Relaxed structures from a DFT study of these cases:
- MoO2Br2 adsorbed on a full inhibitor layer of butanethiol (bound by BuSH → C4H9S* + ½ H2; 5.6 per nm²) on bare TiN(100)
- the reaction MoO2Br2 → MoO2Br* + Br* at a full inhibitor layer of butanethiol (bound by BuSH → C4H9S* + ½ H2; 5.6 per nm²) on bare TiN(100)
- the reaction [C4H9S]* + MoO2Br2 → Br* + [C4H9S]MoO2Br at a full inhibitor layer of butanethiol (bound by BuSH → C4H9S* + ½ H2; 5.6 per nm²) on bare TiN(100)
- MoO2Br2 adsorbed on a full inhibitor layer of butanethiol (bound by BuSH → C4H9S* + ½ H2; 5.6 per nm²), less one molecule per cell, on bare TiN(100)
- the reaction [C4H9S]* + MoO2Br2 → Br* + [C4H9S]MoO2Br* at a full inhibitor layer of butanethiol (bound by BuSH → C4H9S* + ½ H2; 5.6 per nm²), less one molecule per cell, on bare TiN(100)
- the reaction MoO2Br2 → MoO2Br* + Br* at a full inhibitor layer of butanethiol (bound by BuSH → C4H9S* + ½ H2; 5.6 per nm²), less one molecule per cell, on bare TiN(100)

They can include metastable forms and reference structures, such as a clean host or a free molecule. Learned potentials proposed many of the starting structures, and made any amorphous part.

A slab (Br2C36H81MoN80O2S9Ti80), relaxed in r2SCAN+rVV10 with the first 80 atoms held:
291
Lattice="13.3585 0 0 0 13.3585 0 0 0 30" pbc="T T F"
N 0 0 6
N 6.679 0 6
Ti 4.676 0.668 6
Ti 11.355 0.668 6
N 2.672 1.336 6
N 9.351 1.336 6
Ti 0.668 2.004 6
Ti 7.347 2.004 6
N 5.343 2.672 6
N 12.023 2.672 6
Ti 3.34 3.34 6
Ti 10.019 3.34 6
N 1.336 4.008 6
N 8.015 4.008 6
Ti 6.011 4.676 6
Ti 12.691 4.676 6
N 4.008 5.343 6
N 10.687 5.343 6
Ti 2.004 6.011 6
Ti 8.683 6.011 6
N 0 6.679 6
N 6.679 6.679 6
Ti 4.676 7.347 6
Ti 11.355 7.347 6
N 2.672 8.015 6
N 9.351 8.015 6
Ti 0.668 8.683 6
Ti 7.347 8.683 6
N 5.343 9.351 6
N 12.023 9.351 6
Ti 3.34 10.019 6
Ti 10.019 10.019 6
N 1.336 10.687 6
N 8.015 10.687 6
Ti 6.011 11.355 6
Ti 12.691 11.355 6
N 4.008 12.023 6
N 10.687 12.023 6
Ti 2.004 12.691 6
Ti 8.683 12.691 6
Ti 0 0 8.112
Ti 6.679 0 8.112
N 4.676 0.668 8.112
N 11.355 0.668 8.112
Ti 2.672 1.336 8.112
Ti 9.351 1.336 8.112
N 0.668 2.004 8.112
N 7.347 2.004 8.112
Ti 5.343 2.672 8.112
Ti 12.023 2.672 8.112
N 3.34 3.34 8.112
N 10.019 3.34 8.112
Ti 1.336 4.008 8.112
Ti 8.015 4.008 8.112
N 6.011 4.676 8.112
N 12.691 4.676 8.112
Ti 4.008 5.343 8.112
Ti 10.687 5.343 8.112
N 2.004 6.011 8.112
N 8.683 6.011 8.112
Ti 0 6.679 8.112
Ti 6.679 6.679 8.112
N 4.676 7.347 8.112
N 11.355 7.347 8.112
Ti 2.672 8.015 8.112
Ti 9.351 8.015 8.112
N 0.668 8.683 8.112
N 7.347 8.683 8.112
Ti 5.343 9.351 8.112
Ti 12.023 9.351 8.112
N 3.34 10.019 8.112
N 10.019 10.019 8.112
Ti 1.336 10.687 8.112
Ti 8.015 10.687 8.112
N 6.011 11.355 8.112
N 12.691 11.355 8.112
Ti 4.008 12.023 8.112
Ti 10.687 12.023 8.112
N 2.004 12.691 8.112
N 8.683 12.691 8.112
Ti 4.65 0.671 10.244
Ti 11.374 0.671 10.225
N 2.672 1.339 10.243
Ti 0.685 1.998 10.235
Ti 7.359 2.009 10.222
N 12.029 2.673 10.249
Ti 3.325 3.324 10.248
Ti 10.015 3.317 10.245
Ti 5.993 4.661 10.249
Ti 12.709 4.67 10.232
N 10.687 5.337 10.241
Ti 1.992 6.014 10.222
Ti 8.671 6.02 10.208
Ti 4.684 7.352 10.221
Ti 11.346 7.36 10.216
Ti 0.681 8.687 10.224
Ti 7.329 8.675 10.231
Ti 3.323 10.011 10.232
Ti 10.028 10.026 10.219
Ti 12.685 11.339 10.231
Ti 6.025 11.364 10.214
Ti 2.023 12.708 10.227
Ti 8.678 12.693 10.238
N 6.673 0.01 10.268
N 9.361 1.326 10.275
N 5.34 2.663 10.279
N 1.338 4.009 10.263
N 8.012 4.013 10.268
N 3.997 5.342 10.285
N 6.674 6.665 10.267
N 13.347 6.685 10.265
N 2.674 8.009 10.267
N 9.34 8.024 10.254
N 12.027 9.345 10.266
N 5.335 9.36 10.269
N 1.334 10.697 10.272
N 8.021 10.678 10.265
N 4.014 12.014 10.269
N 10.685 12.029 10.262
N 0.01 13.344 10.273
N 11.414 0.671 12.246
N 7.413 2.04 12.231
Ti 10.684 5.335 12.226
N 8.732 6.043 12.241
N 4.729 7.374 12.247
N 6.08 11.388 12.22
N 4.624 0.634 12.301
N 0.654 1.988 12.252
Ti 12.045 2.671 12.344
N 3.363 3.346 12.344
N 5.935 4.64 12.302
N 1.941 6.011 12.26
N 11.277 7.323 12.264
N 7.272 8.648 12.284
N 0.722 8.714 12.263
N 3.277 9.989 12.301
N 10.075 10.045 12.253
N 12.624 11.321 12.282
N 2.066 12.706 12.253
N 8.61 12.653 12.284
Ti 6.692 0.02 12.392
Ti 9.373 1.312 12.382
Ti 5.342 2.641 12.371
N 10.02 3.335 12.402
Ti 8.013 4.022 12.382
Ti 1.34 4.056 12.391
N 12.682 4.696 12.379
Ti 3.999 5.38 12.382
Ti 6.696 6.646 12.376
Ti 13.332 6.692 12.372
Ti 2.677 8.005 12.398
Ti 9.335 8.032 12.363
Ti 12.033 9.321 12.368
Ti 5.334 9.37 12.378
Ti 1.329 10.702 12.406
Ti 8.031 10.657 12.361
Ti 4.028 12.013 12.364
Ti 10.679 12.045 12.388
Ti 0.021 13.308 12.369
Ti 2.639 1.346 12.654
O 2.217 1.517 14.359
O 1.637 4.142 14.404
S 6.465 1.412 14.515
S 7.589 5.391 14.509
S 3.602 6.976 14.544
S 12.954 8.018 14.5
S 8.948 9.325 14.493
S 5.052 10.874 14.472
S 0.882 12.018 14.538
S 10.216 13.33 14.518
H 12.081 11.04 14.85
S 12.381 2.387 14.86
H 10.164 3.164 15.002
H 5.393 4.554 15.073
H 6.782 8.461 15.142
H 8.06 12.451 15.209
H 10.8 7.191 15.261
H 2.95 10.147 15.397
Mo 1.19 2.819 15.453
H 1.488 6.3 15.502
C 12.925 11.247 15.52
H 4.499 0.52 15.615
C 6.317 4.736 15.636
C 11.011 3.315 15.678
H 11.289 4.37 15.68
C 11.77 7.385 15.736
C 7.741 8.61 15.652
C 9.054 12.514 15.665
C 3.959 10.289 15.794
H 13.311 10.281 15.846
H 9.423 11.494 15.784
C 5.539 0.686 15.905
C 2.477 6.505 15.909
H 8.119 7.621 15.921
H 6.683 3.768 15.977
H 12.177 6.44 16.112
H 4.341 9.308 16.08
H 5.994 13.067 16.083
H 2.865 5.565 16.306
H 12.362 13.122 16.425
H 5.527 6.554 16.466
H 11.183 9.314 16.476
H 1.955 8.468 16.605
H 7.112 10.429 16.594
C 12.471 12.073 16.715
H 3.437 12.167 16.709
H 8.573 3.142 16.849
C 6.073 5.671 16.812
H 8.531 0.841 16.891
C 11.639 8.399 16.868
C 7.59 9.488 16.882
H 10.658 1.692 16.971
H 4.971 2.427 17.013
C 2.416 7.561 17.008
C 3.956 11.243 16.982
H 11.469 11.723 16.995
C 9.035 13.236 17.003
C 5.629 1.566 17.146
C 10.686 2.772 17.055
H 9.581 5.402 17.139
H 7.038 6.025 17.182
H 12.643 8.668 17.215
H 4.987 11.519 17.229
H 10.066 0.087 17.289
Br 2.164 1.536 17.347
H 6.647 1.958 17.252
Br 0.286 4.292 17.304
H 3.435 7.83 17.303
H 8.588 9.741 17.252
C 9.359 3.292 17.599
H 4.366 4.607 17.609
H 5.813 8.535 17.636
H 1.029 12.275 17.647
H 9.813 7.666 17.748
H 11.488 3.016 17.751
H 0.618 6.858 17.944
H 2.294 10.286 17.917
C 0.021 11.957 17.926
H 7.395 12.169 17.918
C 9.421 4.755 18.005
C 5.333 4.991 17.958
C 6.808 8.812 18.001
C 10.836 7.901 18.061
C 1.647 7.081 18.238
C 3.298 10.607 18.197
H 0.089 10.903 18.221
C 8.425 12.448 18.15
H 4.29 0.339 18.285
H 5.906 4.114 18.27
H 7.305 7.871 18.258
H 8.973 11.508 18.263
C 5.249 0.831 18.427
H 11.27 6.964 18.424
H 9.082 2.683 18.466
H 8.498 5.077 18.493
H 3.845 9.695 18.455
H 5.972 0.034 18.616
H 2.068 6.127 18.566
H 10.244 4.922 18.704
H 12.823 0.488 18.822
H 10.413 9.884 18.84
H 4.549 6.791 18.897
H 6.16 10.602 19.053
C 12.872 12.789 19.094
C 5.119 5.898 19.162
C 10.814 8.927 19.187
H 1.136 8.99 19.163
H 2.671 12.424 19.215
C 6.677 9.662 19.257
H 7.949 0.808 19.388
C 1.622 8.045 19.416
C 3.217 11.502 19.425
H 11.869 12.468 19.39
H 4.381 2.498 19.5
C 8.485 13.218 19.461
C 5.166 1.75 19.637
H 6.074 6.229 19.578
H 11.824 9.116 19.56
H 9.52 0.086 19.731
H 7.658 9.907 19.67
H 6.108 2.281 19.805
H 2.628 8.279 19.774
H 4.21 11.78 19.784
H 4.574 5.378 19.952
H 10.203 8.593 20.027
H 6.11 9.135 20.028
H 0.162 12.701 19.966
H 1.07 7.604 20.249
H 2.701 10.988 20.24
H 8.04 12.649 20.28
H 4.937 1.187 20.544

A slab (Br2C36H81MoN80O2S9Ti80, net moment 0.8 μB), relaxed in r2SCAN+rVV10 with the first 80 atoms held:
291
Lattice="13.3585 0 0 0 13.3585 0 0 0 30" pbc="T T F"
N 0 0 6
N 6.679 0 6
Ti 4.676 0.668 6
Ti 11.355 0.668 6
N 2.672 1.336 6
N 9.351 1.336 6
Ti 0.668 2.004 6
Ti 7.347 2.004 6
N 5.343 2.672 6
N 12.023 2.672 6
Ti 3.34 3.34 6
Ti 10.019 3.34 6
N 1.336 4.008 6
N 8.015 4.008 6
Ti 6.011 4.676 6
Ti 12.691 4.676 6
N 4.008 5.343 6
N 10.687 5.343 6
Ti 2.004 6.011 6
Ti 8.683 6.011 6
N 0 6.679 6
N 6.679 6.679 6
Ti 4.676 7.347 6
Ti 11.355 7.347 6
N 2.672 8.015 6
N 9.351 8.015 6
Ti 0.668 8.683 6
Ti 7.347 8.683 6
N 5.343 9.351 6
N 12.023 9.351 6
Ti 3.34 10.019 6
Ti 10.019 10.019 6
N 1.336 10.687 6
N 8.015 10.687 6
Ti 6.011 11.355 6
Ti 12.691 11.355 6
N 4.008 12.023 6
N 10.687 12.023 6
Ti 2.004 12.691 6
Ti 8.683 12.691 6
Ti 0 0 8.112
Ti 6.679 0 8.112
N 4.676 0.668 8.112
N 11.355 0.668 8.112
Ti 2.672 1.336 8.112
Ti 9.351 1.336 8.112
N 0.668 2.004 8.112
N 7.347 2.004 8.112
Ti 5.343 2.672 8.112
Ti 12.023 2.672 8.112
N 3.34 3.34 8.112
N 10.019 3.34 8.112
Ti 1.336 4.008 8.112
Ti 8.015 4.008 8.112
N 6.011 4.676 8.112
N 12.691 4.676 8.112
Ti 4.008 5.343 8.112
Ti 10.687 5.343 8.112
N 2.004 6.011 8.112
N 8.683 6.011 8.112
Ti 0 6.679 8.112
Ti 6.679 6.679 8.112
N 4.676 7.347 8.112
N 11.355 7.347 8.112
Ti 2.672 8.015 8.112
Ti 9.351 8.015 8.112
N 0.668 8.683 8.112
N 7.347 8.683 8.112
Ti 5.343 9.351 8.112
Ti 12.023 9.351 8.112
N 3.34 10.019 8.112
N 10.019 10.019 8.112
Ti 1.336 10.687 8.112
Ti 8.015 10.687 8.112
N 6.011 11.355 8.112
N 12.691 11.355 8.112
Ti 4.008 12.023 8.112
Ti 10.687 12.023 8.112
N 2.004 12.691 8.112
N 8.683 12.691 8.112
Ti 4.651 0.67 10.242
Ti 11.372 0.669 10.224
Ti 0.684 1.996 10.235
Ti 7.36 2.007 10.22
N 12.029 2.672 10.247
Ti 3.325 3.325 10.249
Ti 10.014 3.317 10.247
Ti 5.994 4.661 10.248
Ti 12.708 4.67 10.236
N 10.687 5.336 10.241
Ti 1.992 6.016 10.221
Ti 8.671 6.02 10.208
Ti 4.684 7.352 10.221
Ti 11.346 7.359 10.216
Ti 0.68 8.686 10.225
Ti 7.329 8.674 10.231
Ti 3.322 10.011 10.233
Ti 10.028 10.025 10.219
Ti 12.684 11.34 10.231
Ti 6.024 11.364 10.215
Ti 2.024 12.708 10.227
Ti 8.676 12.692 10.237
N 6.673 0.01 10.267
N 2.672 1.34 10.25
N 9.361 1.326 10.275
N 5.341 2.663 10.279
N 1.338 4.009 10.256
N 8.012 4.013 10.268
N 3.998 5.342 10.284
N 6.674 6.665 10.266
N 13.347 6.684 10.264
N 2.674 8.01 10.266
N 9.34 8.023 10.254
N 12.027 9.344 10.266
N 5.335 9.36 10.268
N 1.333 10.697 10.273
N 8.02 10.677 10.265
N 4.013 12.013 10.269
N 10.684 12.028 10.261
N 0.009 13.344 10.271
N 11.413 0.671 12.247
N 7.411 2.039 12.231
Ti 10.685 5.335 12.227
N 8.732 6.043 12.241
N 4.729 7.373 12.247
N 6.079 11.387 12.221
N 4.621 0.637 12.303
N 0.659 1.991 12.261
Ti 12.044 2.671 12.329
N 3.366 3.342 12.347
N 5.937 4.641 12.302
N 1.942 6.01 12.263
N 11.277 7.323 12.264
N 7.272 8.648 12.283
N 0.722 8.713 12.265
N 3.277 9.989 12.301
N 10.074 10.044 12.254
N 12.625 11.32 12.285
N 2.065 12.71 12.256
N 8.609 12.653 12.284
Ti 6.692 0.019 12.394
Ti 9.373 1.309 12.379
Ti 5.34 2.642 12.364
N 10.02 3.334 12.406
Ti 8.015 4.02 12.381
Ti 1.339 4.057 12.362
N 12.68 4.693 12.385
Ti 4.002 5.381 12.379
Ti 6.697 6.644 12.374
Ti 13.332 6.691 12.373
Ti 2.676 8.002 12.394
Ti 9.335 8.032 12.362
Ti 12.034 9.321 12.368
Ti 5.334 9.369 12.377
Ti 1.33 10.702 12.404
Ti 8.03 10.656 12.36
Ti 4.029 12.013 12.365
Ti 10.679 12.042 12.385
Ti 0.017 13.303 12.361
Ti 2.641 1.342 12.638
O 2.241 1.525 14.375
O 1.634 4.123 14.401
S 6.483 1.396 14.523
S 7.596 5.382 14.513
S 3.611 6.967 14.542
S 12.953 8.015 14.504
S 8.944 9.32 14.495
S 5.047 10.871 14.472
S 0.883 12.021 14.542
S 10.219 13.318 14.517
S 12.376 2.328 14.875
H 12.095 11.014 14.868
H 10.179 3.132 15.018
H 5.403 4.539 15.075
H 6.776 8.455 15.135
H 8.072 12.432 15.224
H 10.796 7.196 15.262
Mo 1.211 2.797 15.447
H 2.938 10.148 15.384
H 1.499 6.285 15.496
C 12.938 11.239 15.533
H 4.534 0.499 15.646
C 6.326 4.721 15.639
C 7.733 8.604 15.649
C 11.028 3.283 15.692
H 11.317 4.335 15.678
C 11.766 7.387 15.738
C 9.07 12.496 15.671
C 3.946 10.287 15.787
H 9.442 11.476 15.783
C 5.579 0.659 15.923
C 2.488 6.49 15.904
H 8.11 7.616 15.921
H 13.339 10.281 15.867
H 6.692 3.752 15.976
H 12.167 6.44 16.115
H 4.323 9.304 16.075
H 6.031 13.037 16.086
H 2.879 5.551 16.3
H 12.302 13.102 16.403
H 5.528 6.532 16.473
H 11.176 9.314 16.479
H 1.963 8.451 16.602
H 7.1 10.424 16.588
C 12.473 12.069 16.72
H 3.421 12.164 16.7
C 6.08 5.652 16.816
H 8.562 0.82 16.905
H 8.589 3.141 16.859
C 11.635 8.4 16.871
C 7.576 9.482 16.878
H 10.66 1.678 17.004
H 5.051 2.405 17.041
C 2.421 7.543 17.005
C 3.938 11.239 16.976
H 11.498 11.675 17.035
C 9.062 13.213 17.011
C 10.699 2.759 17.074
H 9.603 5.399 17.126
C 5.689 1.528 17.169
H 7.043 6.011 17.185
H 12.64 8.673 17.214
H 4.967 11.515 17.228
H 10.097 0.058 17.289
H 6.715 1.9 17.275
Br 0.293 4.279 17.276
H 3.439 7.811 17.304
H 8.572 9.734 17.255
Br 2.265 1.624 17.365
C 9.374 3.295 17.609
H 4.382 4.574 17.614
H 5.792 8.533 17.623
H 1.047 12.378 17.588
H 11.5 3.004 17.77
H 9.814 7.662 17.759
H 0.619 6.843 17.932
H 2.27 10.286 17.903
C 0.058 12.042 17.909
H 7.427 12.146 17.933
C 9.444 4.762 18
C 5.345 4.967 17.963
C 6.786 8.807 17.993
C 10.838 7.901 18.067
C 1.647 7.062 18.23
C 3.274 10.604 18.188
C 8.458 12.424 18.16
H 4.324 0.325 18.304
H 5.926 4.095 18.277
H 7.279 7.865 18.251
H 0.17 11.006 18.255
H 9.006 11.485 18.269
C 5.293 0.799 18.448
H 11.277 6.965 18.427
H 3.817 9.69 18.447
H 9.092 2.696 18.481
H 8.525 5.092 18.488
H 2.066 6.105 18.557
H 5.998 13.344 18.638
H 12.809 0.594 18.725
H 10.27 4.932 18.694
H 4.551 6.764 18.898
H 10.405 9.878 18.854
H 6.139 10.598 19.044
C 12.912 12.914 19.049
C 5.124 5.874 19.166
C 10.82 8.925 19.194
H 1.133 8.965 19.162
C 6.652 9.656 19.25
H 2.658 12.426 19.2
H 7.987 0.784 19.401
C 1.621 8.02 19.413
C 3.191 11.498 19.416
H 11.932 12.57 19.396
H 4.46 2.483 19.52
C 8.524 13.195 19.471
H 6.077 6.21 19.584
H 11.832 9.122 19.557
H 9.561 0.063 19.734
C 5.227 1.718 19.658
H 7.632 9.896 19.668
H 6.18 2.229 19.828
H 2.626 8.253 19.772
H 4.185 11.766 19.783
H 0.233 12.9 19.903
H 4.579 5.353 19.956
H 10.221 8.584 20.041
H 6.079 9.129 20.017
H 1.068 7.574 20.242
H 2.663 10.991 20.226
H 8.085 12.625 20.293
H 4.985 1.161 20.565

A slab (C36H81N80S9Ti80), relaxed in r2SCAN+rVV10 with the first 80 atoms held:
286
Lattice="13.3585 0 0 0 13.3585 0 0 0 27.5" pbc="T T F"
N 0 0 6
N 6.679 0 6
Ti 4.676 0.668 6
Ti 11.355 0.668 6
N 2.672 1.336 6
N 9.351 1.336 6
Ti 0.668 2.004 6
Ti 7.347 2.004 6
N 5.343 2.672 6
N 12.023 2.672 6
Ti 3.34 3.34 6
Ti 10.019 3.34 6
N 1.336 4.008 6
N 8.015 4.008 6
Ti 6.011 4.676 6
Ti 12.691 4.676 6
N 4.008 5.343 6
N 10.687 5.343 6
Ti 2.004 6.011 6
Ti 8.683 6.011 6
N 0 6.679 6
N 6.679 6.679 6
Ti 4.676 7.347 6
Ti 11.355 7.347 6
N 2.672 8.015 6
N 9.351 8.015 6
Ti 0.668 8.683 6
Ti 7.347 8.683 6
N 5.343 9.351 6
N 12.023 9.351 6
Ti 3.34 10.019 6
Ti 10.019 10.019 6
N 1.336 10.687 6
N 8.015 10.687 6
Ti 6.011 11.355 6
Ti 12.691 11.355 6
N 4.008 12.023 6
N 10.687 12.023 6
Ti 2.004 12.691 6
Ti 8.683 12.691 6
Ti 0 0 8.112
Ti 6.679 0 8.112
N 4.676 0.668 8.112
N 11.355 0.668 8.112
Ti 2.672 1.336 8.112
Ti 9.351 1.336 8.112
N 0.668 2.004 8.112
N 7.347 2.004 8.112
Ti 5.343 2.672 8.112
Ti 12.023 2.672 8.112
N 3.34 3.34 8.112
N 10.019 3.34 8.112
Ti 1.336 4.008 8.112
Ti 8.015 4.008 8.112
N 6.011 4.676 8.112
N 12.691 4.676 8.112
Ti 4.008 5.343 8.112
Ti 10.687 5.343 8.112
N 2.004 6.011 8.112
N 8.683 6.011 8.112
Ti 0 6.679 8.112
Ti 6.679 6.679 8.112
N 4.676 7.347 8.112
N 11.355 7.347 8.112
Ti 2.672 8.015 8.112
Ti 9.351 8.015 8.112
N 0.668 8.683 8.112
N 7.347 8.683 8.112
Ti 5.343 9.351 8.112
Ti 12.023 9.351 8.112
N 3.34 10.019 8.112
N 10.019 10.019 8.112
Ti 1.336 10.687 8.112
Ti 8.015 10.687 8.112
N 6.011 11.355 8.112
N 12.691 11.355 8.112
Ti 4.008 12.023 8.112
Ti 10.687 12.023 8.112
N 2.004 12.691 8.112
N 8.683 12.691 8.112
Ti 4.691 0.655 10.211
Ti 11.372 0.676 10.223
N 2.67 1.339 10.237
Ti 0.634 1.996 10.218
Ti 7.36 2.023 10.243
Ti 10.035 3.314 10.249
Ti 3.353 3.355 10.247
Ti 6 4.663 10.237
Ti 12.689 4.678 10.219
N 10.681 5.343 10.241
Ti 1.987 6.019 10.225
Ti 8.669 6.019 10.214
Ti 4.687 7.337 10.235
Ti 11.341 7.365 10.221
Ti 0.675 8.691 10.221
Ti 7.331 8.677 10.234
Ti 3.329 10.001 10.23
Ti 10.024 10.029 10.221
Ti 6.026 11.357 10.223
Ti 12.676 11.351 10.236
Ti 2.014 12.671 10.207
Ti 8.676 12.697 10.246
N 6.684 0.011 10.269
N 9.359 1.329 10.279
N 5.345 2.665 10.27
N 12.023 2.679 10.252
N 1.335 4.003 10.251
N 8.02 4.012 10.279
N 3.997 5.346 10.273
N 6.676 6.668 10.273
N 13.345 6.688 10.261
N 2.675 8.003 10.27
N 9.339 8.028 10.262
N 12.025 9.35 10.267
N 5.336 9.354 10.268
N 1.328 10.688 10.263
N 8.019 10.682 10.27
N 4.015 12.005 10.257
N 10.682 12.035 10.271
N 0.01 13.346 10.271
N 4.617 0.619 12.237
N 11.432 0.686 12.24
Ti 2.681 1.338 12.216
Ti 10.684 5.344 12.227
N 8.729 6.051 12.246
N 2.071 12.705 12.235
N 0.699 1.982 12.325
N 7.417 2.035 12.305
Ti 1.314 4.012 12.261
N 5.945 4.641 12.303
N 12.679 4.721 12.313
N 1.918 5.988 12.279
N 11.279 7.333 12.276
N 4.727 7.374 12.27
N 0.717 8.711 12.258
N 7.278 8.652 12.292
N 3.27 9.98 12.283
N 10.075 10.052 12.258
N 12.625 11.327 12.297
N 6.069 11.384 12.258
N 8.614 12.662 12.293
Ti 6.662 0.036 12.368
Ti 9.384 1.326 12.388
Ti 5.342 2.664 12.383
N 3.33 3.333 12.431
N 10.03 3.342 12.41
Ti 8.022 4.023 12.396
Ti 3.99 5.34 12.388
Ti 6.697 6.644 12.377
Ti 13.334 6.707 12.371
Ti 2.681 7.977 12.366
Ti 9.328 8.052 12.372
Ti 12.032 9.325 12.363
Ti 5.335 9.369 12.375
Ti 1.328 10.711 12.373
Ti 8.029 10.674 12.373
Ti 4.026 11.982 12.355
Ti 10.681 12.046 12.383
Ti 0.028 13.327 12.382
Ti 12.072 2.669 12.458
S 10.246 0.08 14.507
S 6.011 1.456 14.529
S 3.613 6.655 14.522
S 12.986 8.035 14.522
S 8.923 9.444 14.526
S 4.896 10.778 14.506
S 0.939 12.125 14.502
S 7.673 5.388 14.55
H 3.873 0.351 14.679
S 12.642 2.751 14.775
H 8.034 12.61 15.021
H 6.708 8.671 15.098
H 2.714 9.93 15.115
H 10.295 2.895 15.233
H 5.531 4.519 15.231
H 11.023 4.499 15.221
H 1.44 5.795 15.157
H 12.111 11.336 15.159
H 10.834 7.249 15.328
C 4.522 0.878 15.393
H 3.365 2.698 15.357
C 11.163 3.468 15.569
C 3.661 10.08 15.646
C 8.939 12.824 15.602
C 6.483 4.692 15.744
C 2.403 5.917 15.667
C 11.846 7.299 15.746
C 7.641 8.815 15.654
C 13.062 11.494 15.679
H 2.768 4.923 15.938
H 12.194 6.278 15.934
H 4.026 9.092 15.938
H 7.969 7.831 15.99
H 0.057 10.515 16.012
H 9.281 11.874 16.019
H 4.844 0.12 16.112
C 3.747 1.981 16.098
H 6.868 3.716 16.052
H 1.916 0.864 16.236
H 8.314 1.415 16.217
H 12.52 0.052 16.482
H 6.984 10.689 16.472
H 2.98 11.904 16.546
H 5.892 6.566 16.606
H 1.81 7.749 16.602
C 8.643 0.483 16.691
H 4.422 2.542 16.753
C 7.427 9.756 16.832
C 2.592 1.402 16.909
C 6.293 5.606 16.944
C 2.26 6.797 16.902
H 11.401 9.081 16.863
C 3.465 10.976 16.861
C 12.891 12.448 16.852
H 1.363 3.181 17.004
C 11.896 8.119 17.034
C 11.246 3.429 17.086
H 6.718 12.98 17.078
H 9.564 0.713 17.24
H 12.946 8.343 17.246
H 3.26 7.032 17.284
H 9.347 7.047 17.335
H 8.399 10.019 17.267
H 4.446 11.252 17.268
H 0.512 12.642 17.303
H 11.469 2.403 17.4
H 9.125 3.268 17.364
H 12.087 4.043 17.433
H 9.72 4.911 17.373
H 7.269 5.81 17.4
H 5.553 8.93 17.491
H 10.974 11.685 17.467
H 2.995 0.657 17.605
H 4.377 4.836 17.553
H 0.439 5.916 17.637
H 1.658 10.036 17.557
C 7.567 0.004 17.656
C 1.812 2.453 17.682
C 9.945 3.899 17.724
C 6.543 9.14 17.911
C 11.951 11.895 17.918
H 6.677 1.939 18.005
C 5.365 5.006 17.996
C 1.441 6.152 18.013
C 2.643 10.306 17.957
C 11.281 7.418 18.246
H 6.957 8.17 18.204
H 3.122 9.363 18.242
H 7.946 12.514 18.236
H 0.999 2 18.255
H 5.741 4.02 18.291
H 1.894 5.194 18.282
H 11.635 6.381 18.277
C 9.762 7.451 18.261
H 12.335 10.932 18.276
H 2.461 2.986 18.383
H 9.404 8.477 18.362
C 7.094 1.111 18.586
H 11.395 0.456 18.76
H 5.998 11.004 18.888
H 1.973 12.123 18.939
H 4.85 6.877 18.97
H 0.891 7.998 19.023
H 9.353 6.867 19.09
C 6.408 10.024 19.143
C 11.788 12.85 19.093
H 7.92 1.509 19.18
C 9.984 3.867 19.245
C 5.232 5.887 19.231
H 11.659 7.893 19.157
C 2.478 11.187 19.188
H 6.322 0.762 19.276
C 1.343 7.03 19.253
H 10.199 2.858 19.608
H 10.763 4.528 19.636
H 7.382 10.189 19.611
H 3.45 11.441 19.618
H 12.749 13.038 19.579
H 9.031 4.18 19.678
H 6.202 6.03 19.715
H 2.336 7.224 19.669
H 11.104 12.453 19.846
H 5.752 9.57 19.89
H 4.552 5.449 19.965
H 0.742 6.557 20.031
H 1.89 10.687 19.961
